Relaxed structures from a DFT study of a stack of MoS2, WS2 and WS2 (bottom to top) in AbA CaC AbA stacking; sites lettered from the bottom, anions in capitals, strained to a common lattice

They can include metastable forms, forms that only their symmetry keeps from distorting, and reference structures, such as a clean host or a free molecule. Many lattices were held, and may come from another functional.

A free-standing sheet (1 Mo, 6 S and 2 W atoms), relaxed in r2SCAN+rVV10:
9
Lattice="2.7476 -1.5863 0 2.7476 1.5863 0 0 0 30" pbc="T T F"
S 0 0 7.192
Mo 1.832 0 8.75
S 0 0 10.308
S 3.663 0 13.422
W 0 0 14.987
S 3.663 0 16.552
S 0 0 19.685
W 1.832 0 21.249
S 0 0 22.814

A free-standing sheet (1 Mo, 6 S and 2 W atoms), relaxed in rev-vdW-DF2:
9
Lattice="2.7435 -1.584 0 2.7435 1.584 0 0 0 30" pbc="T T F"
S 0 0 7.232
Mo 1.829 0 8.802
S 0 0 10.372
S 3.658 0 13.404
W 0 0 14.984
S 3.658 0 16.565
S 0 0 19.615
W 1.829 0 21.194
S 0 0 22.774

A free-standing sheet (1 Mo, 6 S and 2 W atoms), relaxed in optB86b-vdW:
9
Lattice="2.7419 -1.583 0 2.7419 1.583 0 0 0 30" pbc="T T F"
S 0 0 7.211
Mo 1.828 0 8.781
S 0 0 10.352
S 3.656 0 13.403
W 0 0 14.984
S 3.656 0 16.565
S 0 0 19.635
W 1.828 0 21.215
S 0 0 22.796

A free-standing sheet (1 Mo, 6 S and 2 W atoms), relaxed in LDA:
9
Lattice="2.7085 -1.5637 0 2.7085 1.5637 0 0 0 30" pbc="T T F"
S 0 0 7.389
Mo 1.806 0 8.943
S 0 0 10.499
S 3.611 0 13.411
W 0 0 14.979
S 3.611 0 16.546
S 0 0 19.488
W 1.806 0 21.055
S 0 0 22.621
